Relaxed surfaces of ZrNb3C4 (Cmmm)

Miller indices refer to the conventional cell with roughly a = 9.1 Å, b = 6.4 Å, c = 3.2 Å. A slab's termination, or an adsorbate's site, needn't be the most stable one. Unless it was free, the lattice is the bulk crystal's, which may come from another functional.

A (021) slab with O added as an adsorbate (16 C, 12 Nb, 1 O and 4 Zr atoms), relaxed in r2SCAN with the first 16 atoms held:
33
Lattice="6.4098 0 0 0.0122 6.4098 0 0 0 21.8707" pbc="T T F"
C 1.578 1.575 6.248
C 4.843 1.58 6.295
Zr 3.214 3.208 6.306
C 1.589 4.84 6.295
C 4.851 4.842 6.271
Nb 0.006 0.006 6.441
Nb 6.414 3.219 6.45
Nb 3.232 6.408 6.45
C 3.235 3.229 8.517
C 6.405 3.233 8.5
C 3.246 6.399 8.5
C 6.412 6.4 8.47
Zr 1.628 1.625 8.603
Nb 4.789 1.645 8.614
Nb 1.654 4.786 8.614
Nb 4.804 4.794 8.6
Nb 0.033 3.28 10.787
Nb 3.217 3.252 10.78
C 1.643 4.801 10.839
Zr 0.033 6.39 10.804
Nb 3.21 6.352 10.794
C 1.632 1.635 10.902
C 4.806 1.632 10.866
C 4.809 4.803 10.864
Nb 4.817 1.627 12.918
Nb 1.617 1.643 12.955
C 0.004 0.101 13.137
C 3.192 0.077 13.065
C 0.025 3.191 13.066
C 3.199 3.18 13.083
Zr 4.81 4.828 13.092
Nb 1.609 4.841 13.509
O 1.623 4.831 15.222

A (021) slab with O added as an adsorbate (16 C, 12 Nb, 1 O and 4 Zr atoms), relaxed in r2SCAN with the first 16 atoms held:
33
Lattice="6.4098 0 0 0.0122 6.4098 0 0 0 21.8707" pbc="T T F"
C 1.578 1.575 6.248
C 4.843 1.58 6.295
Zr 3.214 3.208 6.306
C 1.589 4.84 6.295
C 4.851 4.842 6.271
Nb 0.006 0.006 6.441
Nb 6.414 3.219 6.45
Nb 3.232 6.408 6.45
C 3.235 3.229 8.517
C 6.405 3.233 8.5
C 3.246 6.399 8.5
C 6.412 6.4 8.47
Zr 1.628 1.625 8.603
Nb 4.789 1.645 8.614
Nb 1.654 4.786 8.614
Nb 4.804 4.794 8.6
Nb 3.237 3.235 10.758
Nb 6.371 3.238 10.756
Nb 3.263 6.385 10.764
Zr 6.404 6.408 10.799
C 1.628 1.626 10.879
C 4.794 1.639 10.863
C 1.635 4.799 10.85
C 4.807 4.796 10.855
Nb 1.675 1.644 12.894
Nb 1.684 4.773 12.893
C 3.163 0.035 13.001
Nb 4.79 1.645 12.966
C 0.065 3.185 13.112
C 3.232 3.185 13.11
Zr 4.842 4.821 13.113
C 0.109 0.043 13.23
O 5.642 0.114 14.307

A (021) slab (16 C, 12 Nb and 4 Zr atoms), relaxed in r2SCAN with the first 16 atoms held:
32
Lattice="6.4098 0 0 0.0122 6.4098 0 0 0 21.8707" pbc="T T F"
C 1.578 1.575 6.248
C 4.843 1.58 6.295
Zr 3.214 3.208 6.306
C 1.589 4.84 6.295
C 4.851 4.842 6.271
Nb 0.006 0.006 6.441
Nb 6.414 3.219 6.45
Nb 3.232 6.408 6.45
C 3.235 3.229 8.517
C 6.405 3.233 8.5
C 3.246 6.399 8.5
C 6.412 6.4 8.47
Zr 1.628 1.625 8.603
Nb 4.789 1.645 8.614
Nb 1.654 4.786 8.614
Nb 4.804 4.794 8.6
Nb 3.242 3.237 10.773
Nb 6.388 3.244 10.761
Nb 3.256 6.383 10.761
Zr 6.416 6.404 10.768
C 1.631 1.629 10.9
C 4.798 1.63 10.869
C 1.638 4.796 10.871
C 4.809 4.8 10.854
Nb 1.617 1.616 12.927
Nb 4.815 1.62 12.923
Nb 1.628 4.814 12.923
C 0.044 0.047 13.124
C 3.189 0.04 13.073
C 0.044 3.191 13.073
C 3.192 3.188 13.102
Zr 4.828 4.821 13.066
